Relaxed structures from a DFT study of the reaction N-Zr(NMe2)3* + NH3 → N-Zr(NH2)(NMe2)2* + HNMe2 (co-reactant's ligand exchange; following N-H* + Zr(NMe2)4 → N-Zr(NMe2)3* + HNMe2; the grafted Zr is bonded to one NH and one NH2 of the surface) on β-Si3N4(0001) with 6.0 NH2 and 6.0 NH per nm²

They can include metastable forms and reference structures, such as a clean host or a free molecule. Learned potentials proposed many of the starting structures, and made any amorphous part.

A slab (C6H62N72Si45Zr), relaxed in r2SCAN+rVV10 with the first 60 atoms held:
186
Lattice="13.1581 0 0 -6.5791 11.3953 0 0 0 25" pbc="T T F"
H 10.907 0.976 6
H 6.859 1.361 6
H 1.971 1.461 6
H 4.328 4.775 6
H 0.28 5.159 6
H 8.55 5.26 6
H -2.251 8.573 6
H 6.859 8.958 6
H 1.971 9.058 6
H 4.546 1.866 6.36
H -0.657 2.727 6.36
H 9.269 3.005 6.359
H -2.033 5.664 6.36
H 5.922 6.525 6.36
H 2.689 6.803 6.359
H 4.546 9.463 6.36
H -0.657 10.323 6.36
H -3.89 10.602 6.359
N 8.772 0 7.197
Si 10.487 0.212 7.197
Si 7.731 1.379 7.197
Si 1.52 2.207 7.197
N -0.203 2.392 7.197
N 4.609 2.426 7.197
N 8.752 2.779 7.197
N 2.193 3.798 7.197
Si 3.908 4.011 7.197
Si 1.152 5.177 7.197
Si 8.099 6.006 7.197
N -1.97 6.225 7.197
N 6.376 6.191 7.197
N 2.173 6.577 7.197
N -4.386 7.597 7.197
Si -2.672 7.809 7.197
Si 7.731 8.975 7.197
Si 1.52 9.804 7.197
N -0.203 9.989 7.197
N 4.609 10.023 7.197
N -4.406 10.375 7.197
N 4.386 0 8.649
N 10.985 1.02 8.649
N 1.97 1.372 8.649
N 6.783 1.406 8.649
Si 5.059 1.591 8.649
Si -1.152 2.42 8.649
Si 9.251 3.586 8.649
N -2.193 3.799 8.649
N 4.406 4.818 8.649
N 0.203 5.205 8.649
N 8.549 5.171 8.649
Si -1.52 5.389 8.649
Si 5.427 6.218 8.649
Si 2.672 7.384 8.649
N 4.386 7.597 8.649
N -2.173 8.617 8.649
N 1.97 8.969 8.649
N 6.782 9.003 8.649
Si 5.059 9.188 8.649
Si -1.152 10.017 8.649
Si -3.908 11.183 8.649
Si 10.491 0.197 10.099
Si 7.741 1.388 10.1
Si 1.508 2.212 10.093
N -0.217 2.389 10.091
N 4.614 2.413 10.098
N 8.757 2.795 10.095
N 2.192 3.8 10.131
Si 3.912 4.003 10.101
Si 1.158 5.193 10.107
Si 8.085 6.009 10.101
N -1.959 6.211 10.098
N 6.36 6.192 10.094
N 2.181 6.593 10.097
N -4.386 7.599 10.129
Si -2.665 7.796 10.103
Si 7.738 8.988 10.104
Si 1.507 9.803 10.102
N -0.218 9.986 10.094
N 4.619 10.01 10.095
N -4.398 10.391 10.098
N 2.193 11.394 10.124
N 10.98 1.005 11.549
N 1.968 1.382 11.546
Si 5.079 1.578 11.549
Si -1.174 2.406 11.542
N 4.402 4.811 11.549
N 6.798 1.406 11.554
Si 9.245 3.61 11.555
N -2.194 3.801 11.649
N 0.221 5.212 11.559
N 8.535 5.183 11.556
Si -1.496 5.388 11.563
Si 5.416 6.212 11.556
Si 2.664 7.4 11.563
N -2.171 8.599 11.558
N 1.953 8.976 11.557
N 6.799 9.024 11.561
Si 5.077 9.188 11.56
Si -1.16 9.998 11.555
Si -3.907 11.197 11.559
N -2.189 11.388 11.648
N 4.385 7.601 11.654
N -0.164 2.398 12.917
N 4.575 2.459 12.922
N 8.742 2.738 12.937
N 6.428 6.228 12.933
N -2.002 6.255 12.946
N 2.16 6.533 12.948
N -0.154 10.009 12.938
N 4.571 10.061 12.94
Si 10.48 0.235 13.021
Si 7.732 1.365 13.012
Si 1.527 2.232 12.977
Si 3.92 4.035 13.021
Si 8.123 6.019 13.02
Si -2.673 7.825 13.027
Si 7.725 8.974 13.028
Si 1.542 9.804 13.023
N -4.414 10.352 12.956
Si 1.126 5.172 13.052
N 8.771 0 13.175
N 2.21 3.803 13.19
N -4.381 7.611 13.182
H 9.5 2.686 13.617
H -0.517 3.066 13.602
H -2.395 5.627 13.645
H 2.902 6.499 13.646
H 6.084 6.902 13.617
H 4.163 9.43 13.629
H -3.665 10.303 13.645
H -0.539 10.621 13.651
H 4.694 1.923 13.771
N 10.869 1.144 14.428
N 4.37 4.9 14.429
N 8.687 5.193 14.429
N -2.236 8.728 14.439
N 6.727 8.897 14.435
N 2.108 8.987 14.432
N 6.749 1.349 14.453
N 0.273 4.968 14.504
H 5.34 5.157 14.533
N 1.816 1.543 14.565
H 8.391 4.238 14.57
H 1.81 8.037 14.597
H -1.246 8.849 14.605
H 6.057 9.637 14.587
H 1.34 0.654 14.692
H 11.805 1.422 14.687
H -0.475 5.616 14.711
H 2.797 1.377 14.763
H 6.393 2.248 14.753
H 7.214 0.907 15.235
H 10.327 0.9 15.243
H 3.99 4.48 15.274
H 8.637 5.727 15.285
H -2.691 8.393 15.278
H 7.207 8.649 15.288
H 2.114 9.528 15.285
Zr 1.139 3.668 15.971
H 0.522 6.889 16.122
H 4.691 2.037 16.49
N -0.319 2.396 16.729
H -1.76 3.925 16.725
H 3.121 1.253 16.755
H 12.308 0.348 16.892
H 10.725 2.297 16.858
N 3.06 3.366 16.869
H 0.882 0.693 17.009
C 3.74 2.101 17.053
C -1.592 2.939 17.161
H 4.85 4.474 17.205
C 0.524 6.61 17.176
C -0.108 1.073 17.269
N 0.746 5.195 17.333
H 3.337 5.372 17.441
C 3.809 4.396 17.568
H -0.438 6.925 17.618
H 1.304 7.207 17.682
H 3.999 1.942 18.111
H -1.641 3.038 18.256
H -0.185 1.063 18.368
H 3.875 4.181 18.645
C 0.749 4.849 18.741
H 0.916 3.778 18.881
H -0.207 5.109 19.222
H 1.539 5.384 19.292

A slab (C6H62N72Si45Zr), relaxed in r2SCAN+rVV10 with the first 60 atoms held:
186
Lattice="13.1581 0 0 -6.5791 11.3953 0 0 0 25" pbc="T T F"
H 10.907 0.976 6
H 6.859 1.361 6
H 1.971 1.461 6
H 4.328 4.775 6
H 0.28 5.159 6
H 8.55 5.26 6
H -2.251 8.573 6
H 6.859 8.958 6
H 1.971 9.058 6
H 4.546 1.866 6.36
H -0.657 2.727 6.36
H 9.269 3.005 6.359
H -2.033 5.664 6.36
H 5.922 6.525 6.36
H 2.689 6.803 6.359
H 4.546 9.463 6.36
H -0.657 10.323 6.36
H -3.89 10.602 6.359
N 8.772 0 7.197
Si 10.487 0.212 7.197
Si 7.731 1.379 7.197
Si 1.52 2.207 7.197
N -0.203 2.392 7.197
N 4.609 2.426 7.197
N 8.752 2.779 7.197
N 2.193 3.798 7.197
Si 3.908 4.011 7.197
Si 1.152 5.177 7.197
Si 8.099 6.006 7.197
N -1.97 6.225 7.197
N 6.376 6.191 7.197
N 2.173 6.577 7.197
N -4.386 7.597 7.197
Si -2.672 7.809 7.197
Si 7.731 8.975 7.197
Si 1.52 9.804 7.197
N -0.203 9.989 7.197
N 4.609 10.023 7.197
N -4.406 10.375 7.197
N 4.386 0 8.649
N 10.985 1.02 8.649
N 1.97 1.372 8.649
N 6.783 1.406 8.649
Si 5.059 1.591 8.649
Si -1.152 2.42 8.649
Si 9.251 3.586 8.649
N -2.193 3.799 8.649
N 4.406 4.818 8.649
N 0.203 5.205 8.649
N 8.549 5.171 8.649
Si -1.52 5.389 8.649
Si 5.427 6.218 8.649
Si 2.672 7.384 8.649
N 4.386 7.597 8.649
N -2.173 8.617 8.649
N 1.97 8.969 8.649
N 6.782 9.003 8.649
Si 5.059 9.188 8.649
Si -1.152 10.017 8.649
Si -3.908 11.183 8.649
N 8.769 0.001 10.129
Si 10.49 0.206 10.103
Si 7.739 1.393 10.098
Si 1.506 2.207 10.104
N -0.219 2.39 10.097
N 4.619 2.41 10.099
N 8.756 2.796 10.093
N 2.193 3.797 10.127
Si 3.913 3.997 10.102
Si 1.159 5.185 10.102
Si 8.085 6.008 10.101
N -1.959 6.213 10.095
N 6.359 6.188 10.095
N 2.181 6.588 10.093
N -4.386 7.597 10.124
Si -2.667 7.796 10.1
Si 7.741 8.986 10.101
Si 1.507 9.809 10.089
N -0.219 9.984 10.102
N 4.615 10.012 10.097
N -4.396 10.39 10.098
N 10.958 1.024 11.546
Si 9.253 3.611 11.549
N 1.973 8.976 11.531
N 1.96 1.381 11.558
N 6.797 1.404 11.551
Si 5.078 1.587 11.564
Si -1.167 2.406 11.56
N -2.188 3.805 11.649
N 4.404 4.801 11.556
N 0.218 5.217 11.556
N 8.534 5.181 11.553
Si -1.499 5.389 11.558
Si 5.415 6.201 11.556
Si 2.671 7.391 11.553
N -2.181 8.6 11.557
N 6.798 9 11.554
Si 5.079 9.183 11.552
Si -1.165 9.993 11.562
Si -3.911 11.202 11.56
N 4.389 7.594 11.655
N -2.186 11.39 11.669
N -0.167 2.381 12.945
N 4.58 2.462 12.943
N 8.746 2.746 12.925
N 6.421 6.204 12.939
N -2.009 6.259 12.94
N 2.162 6.531 12.939
N 4.588 10.084 12.912
N -4.419 10.33 12.94
Si 10.508 0.266 13.047
Si 7.731 1.388 13.01
Si 1.531 2.203 13.029
Si 3.892 4.024 13.022
Si 1.137 5.16 13.026
Si 8.117 6 13.024
Si -2.69 7.822 13.022
Si 7.724 8.961 13.019
Si 1.553 9.803 12.977
N -0.146 9.947 12.951
N 2.187 3.797 13.18
N 8.764 7.594 13.179
N 2.182 11.392 13.187
H 9.48 2.687 13.631
H -2.41 5.623 13.628
H 2.906 6.482 13.634
H 6.048 6.836 13.643
H -3.684 10.317 13.643
H 4.213 1.837 13.659
H -0.541 2.984 13.674
H -0.565 10.462 13.717
H 4.736 9.587 13.781
N 2.105 1.385 14.44
N 4.324 4.932 14.432
N 0.145 5.089 14.436
N 8.682 5.183 14.432
N -2.266 8.717 14.442
H 3.003 8.694 14.445
N 6.946 1.462 14.529
N 6.741 8.927 14.452
N 2.064 9.078 14.486
H 1.752 0.456 14.614
N 10.681 0.97 14.56
H 8.394 4.233 14.611
H 5.306 5.096 14.598
H -0.52 5.83 14.598
H 6.344 2.253 14.709
H -1.292 8.803 14.69
H 1.47 8.301 14.756
H 6.342 9.796 14.781
H 11.578 1.295 14.894
H 6.598 0.634 15.003
H 7.183 8.457 15.23
H 2.068 1.944 15.282
H 3.861 4.628 15.278
H 0.619 4.821 15.286
H 8.718 5.726 15.282
H -2.81 8.471 15.258
Zr 2.59 11.295 15.81
H 10.022 2.994 15.919
H 4.619 7.962 16.611
H 0.728 8.714 16.606
H 2.859 8.152 16.699
N 3.932 9.966 16.708
N 0.655 10.824 16.696
H -0.898 9.381 16.853
H 5.356 0.383 17.012
C 9.847 2.798 16.976
C 3.804 8.567 17.048
H 6.032 9.947 17.001
H 11.849 0.156 17.058
C 0.173 9.519 17.089
H 6.788 1.427 17.183
N 9.46 1.426 17.187
H 9.075 3.501 17.336
C 5.133 10.502 17.319
C 6.406 0.421 17.358
H 10.773 3.049 17.524
H 3.844 8.412 18.138
H 0.263 9.361 18.178
H 6.375 0.26 18.447
H 5.098 10.43 18.417
C 9.296 1.158 18.6
H 8.997 0.12 18.765
H 8.531 1.806 19.057
H 10.233 1.334 19.152

A slab (C6H62N72Si45Zr), relaxed in r2SCAN+rVV10 with the first 60 atoms held:
186
Lattice="13.1581 0 0 -6.5791 11.3953 0 0 0 25" pbc="T T F"
H 10.907 0.976 6
H 6.859 1.361 6
H 1.971 1.461 6
H 4.328 4.775 6
H 0.28 5.159 6
H 8.55 5.26 6
H -2.251 8.573 6
H 6.859 8.958 6
H 1.971 9.058 6
H 4.546 1.866 6.36
H -0.657 2.727 6.36
H 9.269 3.005 6.359
H -2.033 5.664 6.36
H 5.922 6.525 6.36
H 2.689 6.803 6.359
H 4.546 9.463 6.36
H -0.657 10.323 6.36
H -3.89 10.602 6.359
N 8.772 0 7.197
Si 10.487 0.212 7.197
Si 7.731 1.379 7.197
Si 1.52 2.207 7.197
N -0.203 2.392 7.197
N 4.609 2.426 7.197
N 8.752 2.779 7.197
N 2.193 3.798 7.197
Si 3.908 4.011 7.197
Si 1.152 5.177 7.197
Si 8.099 6.006 7.197
N -1.97 6.225 7.197
N 6.376 6.191 7.197
N 2.173 6.577 7.197
N -4.386 7.597 7.197
Si -2.672 7.809 7.197
Si 7.731 8.975 7.197
Si 1.52 9.804 7.197
N -0.203 9.989 7.197
N 4.609 10.023 7.197
N -4.406 10.375 7.197
N 4.386 0 8.649
N 10.985 1.02 8.649
N 1.97 1.372 8.649
N 6.783 1.406 8.649
Si 5.059 1.591 8.649
Si -1.152 2.42 8.649
Si 9.251 3.586 8.649
N -2.193 3.799 8.649
N 4.406 4.818 8.649
N 0.203 5.205 8.649
N 8.549 5.171 8.649
Si -1.52 5.389 8.649
Si 5.427 6.218 8.649
Si 2.672 7.384 8.649
N 4.386 7.597 8.649
N -2.173 8.617 8.649
N 1.97 8.969 8.649
N 6.782 9.003 8.649
Si 5.059 9.188 8.649
Si -1.152 10.017 8.649
Si -3.908 11.183 8.649
Si 10.491 0.197 10.098
Si 7.739 1.386 10.092
Si 1.504 2.212 10.096
N -0.221 2.401 10.092
N 4.614 2.416 10.09
N 8.759 2.791 10.096
N 2.192 3.801 10.128
Si 3.912 3.999 10.1
Si 1.156 5.189 10.101
Si 8.091 6.006 10.102
N -1.958 6.216 10.102
N 6.363 6.189 10.096
N 2.186 6.584 10.097
N -4.376 7.594 10.129
Si -2.653 7.81 10.111
Si 7.742 8.977 10.097
Si 1.497 9.803 10.093
N -0.223 9.993 10.11
N 4.621 10.007 10.098
N -4.403 10.382 10.091
N 2.192 11.393 10.118
N 10.993 1.002 11.546
N 1.953 1.379 11.543
N 6.785 1.414 11.537
Si 5.065 1.576 11.541
Si -1.172 2.412 11.549
N 1.981 8.969 11.532
Si -3.908 11.201 11.538
N 4.377 0.004 11.628
Si 9.234 3.592 11.566
N 4.421 4.789 11.56
N 0.212 5.215 11.556
N 8.529 5.17 11.559
Si -1.507 5.392 11.568
Si 5.422 6.197 11.56
Si 2.667 7.392 11.561
N -2.162 8.621 11.567
N 6.802 8.991 11.552
Si 5.084 9.172 11.55
Si -1.128 10.029 11.631
N 10.954 3.804 11.663
N 4.389 7.586 11.663
N -0.175 2.401 12.928
N 4.545 2.419 12.945
N 8.727 2.706 12.948
N 6.423 6.206 12.948
N 4.615 10.056 12.938
N -4.423 10.334 12.921
Si 10.501 0.223 13.012
Si 7.731 1.305 12.976
Si 1.513 2.204 12.999
Si 3.901 4.008 13.017
Si 1.143 5.137 13.015
Si 8.119 6.008 13.018
N -2.002 6.266 12.968
N 2.163 6.519 12.956
Si -2.679 7.839 13.009
Si 7.728 8.961 13.016
Si 1.495 9.824 12.955
N -0.16 10.077 13.011
N 2.229 11.376 13.116
N 2.201 3.782 13.16
N -4.387 7.597 13.153
H 4.052 1.777 13.57
H 9.499 2.635 13.612
H -0.496 3.082 13.617
H -2.487 5.634 13.609
H 2.933 6.442 13.623
H 6.07 6.867 13.637
H 4.372 9.427 13.692
H -3.911 10.647 13.737
H 5.892 1.837 14.213
N 10.887 1.11 14.437
N 6.71 1.253 14.405
N 2.024 1.375 14.423
N 4.34 4.906 14.428
N 0.125 4.969 14.395
N 8.708 5.189 14.421
H -0.62 5.635 14.517
H 1.693 8.038 14.478
N -2.167 8.678 14.475
N 6.773 8.915 14.459
N 1.773 9.049 14.492
H 11.845 1.351 14.637
H 8.425 4.231 14.565
H 5.324 5.098 14.555
H 1.521 0.544 14.698
H 6.201 9.718 14.676
H -2.917 9.276 14.805
H 2.565 9.325 15.054
H 7.217 1.695 15.163
H 2.16 1.974 15.223
H -2.037 8.003 15.223
H 10.375 0.839 15.266
H 3.931 4.55 15.282
H 0.604 4.79 15.267
H 8.679 5.722 15.278
H 7.274 8.598 15.279
Zr -0.311 10.35 15.311
H -0.053 7.253 15.439
H 5.061 1.962 16.04
N -2.025 11.3 16.181
C -0.146 7.432 16.51
H -4.064 10.818 16.555
N 1.213 11.188 16.628
C 4.488 1.271 16.657
H 3.452 1.642 16.678
H 8.867 1.654 16.716
N -0.401 8.816 16.772
H -2.909 9.481 16.809
H 3.248 10.569 16.835
H -0.94 6.761 16.897
C -3.045 10.559 16.901
H 7.108 1.773 16.953
H 0.798 7.078 16.971
C 7.976 1.133 17.13
H 2.023 9.297 17.06
C 2.229 10.354 17.226
H 4.857 1.361 17.694
H -3.025 10.783 17.98
H 8.119 1.135 18.223
C -0.491 9.062 18.191
H 2.298 10.505 18.316
H -0.607 10.129 18.388
H -1.346 8.533 18.645
H 0.409 8.719 18.728

A slab (C6H62N72Si45Zr), relaxed in r2SCAN+rVV10 with the first 60 atoms held:
186
Lattice="13.1581 0 0 -6.5791 11.3953 0 0 0 25" pbc="T T F"
H 10.907 0.976 6
H 6.859 1.361 6
H 1.971 1.461 6
H 4.328 4.775 6
H 0.28 5.159 6
H 8.55 5.26 6
H -2.251 8.573 6
H 6.859 8.958 6
H 1.971 9.058 6
H 4.546 1.866 6.36
H -0.657 2.727 6.36
H 9.268 3.005 6.359
H -2.033 5.664 6.36
H 5.922 6.525 6.36
H 2.69 6.803 6.359
H 4.546 9.463 6.36
H -0.657 10.323 6.36
H -3.89 10.602 6.359
N 8.772 0 7.197
Si 10.487 0.212 7.197
Si 7.731 1.378 7.197
Si 1.52 2.207 7.197
N -0.203 2.392 7.197
N 4.609 2.426 7.197
N 8.752 2.779 7.197
N 2.193 3.798 7.197
Si 3.908 4.011 7.197
Si 1.152 5.177 7.197
Si 8.099 6.006 7.197
N -1.97 6.225 7.197
N 6.376 6.19 7.197
N 2.173 6.577 7.197
N -4.386 7.597 7.197
Si -2.672 7.809 7.197
Si 7.731 8.975 7.197
Si 1.52 9.804 7.197
N -0.203 9.989 7.197
N 4.609 10.023 7.197
N -4.406 10.375 7.197
N 4.386 0 8.649
N 10.985 1.02 8.649
N 1.97 1.372 8.649
N 6.782 1.406 8.649
Si 5.059 1.591 8.649
Si -1.152 2.42 8.649
Si 9.251 3.586 8.649
N -2.193 3.798 8.649
N 4.406 4.818 8.649
N 0.203 5.205 8.649
N 8.549 5.171 8.649
Si -1.52 5.39 8.649
Si 5.427 6.218 8.649
Si 2.672 7.384 8.649
N 4.386 7.597 8.649
N -2.173 8.617 8.649
N 1.97 8.969 8.649
N 6.782 9.003 8.649
Si 5.059 9.188 8.649
Si -1.152 10.017 8.649
Si -3.908 11.183 8.649
Si 10.491 0.197 10.099
Si 7.74 1.388 10.1
Si 1.508 2.212 10.094
N -0.218 2.389 10.091
N 4.613 2.413 10.098
N 8.757 2.795 10.096
N 2.192 3.8 10.131
Si 3.912 4.003 10.101
Si 1.157 5.193 10.107
Si 8.085 6.01 10.101
N -1.96 6.211 10.098
N 6.36 6.193 10.094
N 2.181 6.593 10.098
N -4.386 7.599 10.129
Si -2.665 7.796 10.103
Si 7.737 8.989 10.105
Si 1.507 9.803 10.103
N -0.218 9.986 10.095
N 4.618 10.01 10.096
N -4.399 10.392 10.098
N 2.193 11.394 10.124
N 10.98 1.005 11.55
N 1.968 1.383 11.547
Si 5.079 1.578 11.549
Si -1.174 2.406 11.542
N 4.403 4.811 11.549
N 6.797 1.406 11.555
Si 9.244 3.61 11.555
N -2.194 3.801 11.649
N 0.22 5.214 11.56
N 8.534 5.183 11.557
Si -1.497 5.388 11.563
Si 5.416 6.212 11.556
Si 2.664 7.4 11.565
N -2.171 8.599 11.558
N 1.953 8.976 11.558
N 6.798 9.024 11.561
Si 5.076 9.188 11.561
Si -1.161 9.998 11.555
Si -3.908 11.198 11.56
N -2.19 11.388 11.648
N 4.385 7.601 11.654
N -0.164 2.399 12.918
N 4.575 2.459 12.921
N 8.742 2.738 12.937
N 6.427 6.228 12.933
N -2.004 6.254 12.947
N 2.157 6.534 12.95
N -0.155 10.009 12.938
N 4.57 10.061 12.94
Si 10.479 0.235 13.021
Si 7.731 1.365 13.013
Si 1.527 2.236 12.978
Si 3.921 4.035 13.02
Si 8.122 6.02 13.02
Si -2.674 7.825 13.027
Si 7.724 8.975 13.029
Si 1.541 9.804 13.024
N -4.416 10.354 12.958
Si 1.127 5.171 13.052
N 8.77 0 13.176
N 2.212 3.805 13.181
N -4.382 7.612 13.183
H 9.5 2.687 13.618
H -0.515 3.072 13.599
H -2.404 5.626 13.642
H 2.901 6.5 13.647
H 6.082 6.899 13.619
H 4.162 9.43 13.629
H -3.666 10.304 13.647
H -0.54 10.622 13.651
H 4.697 1.924 13.771
N 10.871 1.144 14.426
N 4.369 4.897 14.43
N 8.687 5.194 14.429
N -2.236 8.728 14.44
N 6.726 8.897 14.436
N 2.104 8.986 14.434
N 6.747 1.352 14.453
N 0.268 4.96 14.501
H 5.34 5.15 14.543
N 1.814 1.554 14.571
H 8.391 4.24 14.573
H 1.805 8.037 14.597
H -1.246 8.85 14.606
H 6.058 9.639 14.589
H 1.347 0.66 14.698
H 11.809 1.42 14.677
H 6.391 2.252 14.749
H -0.492 5.599 14.697
H 2.796 1.4 14.773
H 7.214 0.916 15.238
H 10.338 0.894 15.246
H 3.974 4.487 15.274
H 8.641 5.73 15.284
H -2.691 8.392 15.278
H 7.208 8.65 15.289
H 2.105 9.528 15.287
Zr 1.112 3.674 15.991
H 0.454 6.889 16.119
H 4.727 2.156 16.529
H 3.18 1.312 16.74
H 12.381 0.307 16.839
N -0.314 2.377 16.769
H -1.778 3.88 16.85
H 10.73 2.236 16.874
N 3.043 3.421 16.876
H 0.94 0.705 17.004
C 3.76 2.178 17.066
C -1.598 2.87 17.222
H 4.799 4.574 17.235
C 0.45 6.614 17.174
C -0.068 1.041 17.259
N 0.674 5.2 17.339
H 3.262 5.437 17.44
C 3.754 4.474 17.581
H -0.515 6.928 17.609
H 1.226 7.215 17.682
H 3.995 2.013 18.129
H -1.656 2.897 18.322
H -0.164 0.985 18.355
H 3.807 4.268 18.661
C 0.665 4.861 18.748
H 0.843 3.793 18.895
H -0.3 5.111 19.217
H 1.442 5.408 19.305

A slab (C6H62N72Si45Zr), relaxed in r2SCAN+rVV10 with the first 60 atoms held:
186
Lattice="13.1581 0 0 -6.5791 11.3953 0 0 0 27.5" pbc="T T F"
H 10.907 0.976 6
H 6.859 1.361 6
H 1.971 1.461 6
H 4.328 4.775 6
H 0.28 5.159 6
H 8.55 5.26 6
H -2.251 8.573 6
H 6.859 8.958 6
H 1.971 9.058 6
H 4.546 1.866 6.36
H -0.657 2.727 6.36
H 9.269 3.005 6.359
H -2.033 5.664 6.36
H 5.922 6.525 6.36
H 2.689 6.803 6.359
H 4.546 9.463 6.36
H -0.657 10.323 6.36
H -3.89 10.602 6.359
N 8.772 0 7.197
Si 10.487 0.212 7.197
Si 7.731 1.379 7.197
Si 1.52 2.207 7.197
N -0.203 2.392 7.197
N 4.609 2.426 7.197
N 8.752 2.779 7.197
N 2.193 3.798 7.197
Si 3.908 4.011 7.197
Si 1.152 5.177 7.197
Si 8.099 6.006 7.197
N -1.97 6.225 7.197
N 6.376 6.191 7.197
N 2.173 6.577 7.197
N -4.386 7.597 7.197
Si -2.672 7.809 7.197
Si 7.731 8.975 7.197
Si 1.52 9.804 7.197
N -0.203 9.989 7.197
N 4.609 10.023 7.197
N -4.406 10.375 7.197
N 4.386 0 8.649
N 10.985 1.02 8.649
N 1.97 1.372 8.649
N 6.783 1.406 8.649
Si 5.059 1.591 8.649
Si -1.152 2.42 8.649
Si 9.251 3.586 8.649
N -2.193 3.799 8.649
N 4.406 4.818 8.649
N 0.203 5.205 8.649
N 8.549 5.171 8.649
Si -1.52 5.389 8.649
Si 5.427 6.218 8.649
Si 2.672 7.384 8.649
N 4.386 7.597 8.649
N -2.173 8.617 8.649
N 1.97 8.969 8.649
N 6.782 9.003 8.649
Si 5.059 9.188 8.649
Si -1.152 10.017 8.649
Si -3.908 11.183 8.649
Si 10.491 0.197 10.099
Si 7.741 1.388 10.1
Si 1.507 2.212 10.093
N -0.217 2.388 10.091
N 4.614 2.413 10.098
N 8.757 2.795 10.095
N 2.192 3.8 10.132
Si 3.912 4.003 10.101
Si 1.158 5.193 10.106
Si 8.085 6.009 10.101
N -1.959 6.211 10.097
N 6.36 6.192 10.094
N 2.181 6.593 10.097
N -4.386 7.599 10.129
Si -2.665 7.796 10.103
Si 7.738 8.988 10.104
Si 1.507 9.803 10.102
N -0.218 9.986 10.094
N 4.619 10.009 10.095
N -4.399 10.391 10.098
N 2.193 11.394 10.124
N 10.98 1.005 11.55
N 1.968 1.383 11.546
Si 5.079 1.578 11.549
Si -1.174 2.406 11.542
N 4.402 4.811 11.55
N 6.798 1.406 11.554
Si 9.245 3.61 11.555
N -2.194 3.8 11.649
N 0.221 5.213 11.559
N 8.535 5.183 11.556
Si -1.496 5.388 11.563
Si 5.416 6.212 11.556
Si 2.664 7.4 11.563
N -2.171 8.599 11.558
N 1.953 8.976 11.557
N 6.799 9.024 11.561
Si 5.077 9.188 11.56
Si -1.16 9.998 11.555
Si -3.908 11.197 11.559
N -2.189 11.388 11.648
N 4.385 7.601 11.654
N -0.164 2.398 12.918
N 4.573 2.458 12.921
N 8.742 2.738 12.937
N 6.428 6.228 12.933
N -2.003 6.255 12.946
N 2.159 6.533 12.948
N -0.154 10.009 12.937
N 4.571 10.061 12.94
Si 10.48 0.235 13.022
Si 7.732 1.365 13.013
Si 1.527 2.233 12.978
Si 3.92 4.034 13.022
Si 8.123 6.02 13.02
Si -2.674 7.825 13.026
Si 7.725 8.974 13.028
Si 1.542 9.804 13.023
N -4.415 10.352 12.956
Si 1.125 5.173 13.051
N 8.771 0 13.175
N 2.21 3.803 13.191
N -4.381 7.612 13.182
H 9.5 2.687 13.618
H -0.517 3.067 13.602
H -2.397 5.626 13.644
H 2.901 6.5 13.646
H 6.083 6.9 13.618
H 4.163 9.43 13.629
H -3.665 10.303 13.646
H -0.539 10.621 13.651
H 4.698 1.924 13.771
N 10.87 1.143 14.428
N 4.371 4.898 14.43
N 8.687 5.194 14.429
N -2.236 8.728 14.439
N 6.727 8.897 14.435
N 2.106 8.987 14.433
N 6.749 1.352 14.452
N 0.27 4.968 14.502
H 5.341 5.154 14.536
N 1.817 1.543 14.566
H 8.39 4.24 14.572
H 1.807 8.037 14.597
H -1.246 8.849 14.605
H 6.058 9.638 14.588
H 1.341 0.654 14.692
H 11.806 1.422 14.686
H -0.48 5.615 14.706
H 2.798 1.378 14.763
H 6.395 2.252 14.751
H 7.211 0.91 15.236
H 10.328 0.9 15.244
H 3.987 4.481 15.275
H 8.64 5.729 15.285
H -2.691 8.393 15.278
H 7.208 8.649 15.289
H 2.11 9.528 15.285
Zr 1.136 3.672 15.971
H 0.516 6.891 16.116
H 4.703 2.073 16.484
H 3.142 1.27 16.747
N -0.316 2.397 16.736
H -1.765 3.918 16.738
H 12.328 0.344 16.885
H 10.728 2.285 16.862
N 3.058 3.383 16.869
H 0.899 0.704 17.014
C 3.751 2.124 17.048
C -1.592 2.93 17.169
H 4.838 4.503 17.214
C 0.524 6.616 17.171
C -0.097 1.073 17.271
N 0.732 5.199 17.33
H 3.319 5.39 17.444
C 3.796 4.418 17.572
H -0.431 6.941 17.62
H 1.315 7.206 17.669
H 4.013 1.963 18.105
H -1.643 3.023 18.265
H -0.18 1.057 18.37
H 3.858 4.203 18.65
C 0.73 4.856 18.738
H 0.886 3.783 18.88
H -0.224 5.126 19.218
H 1.524 5.383 19.29
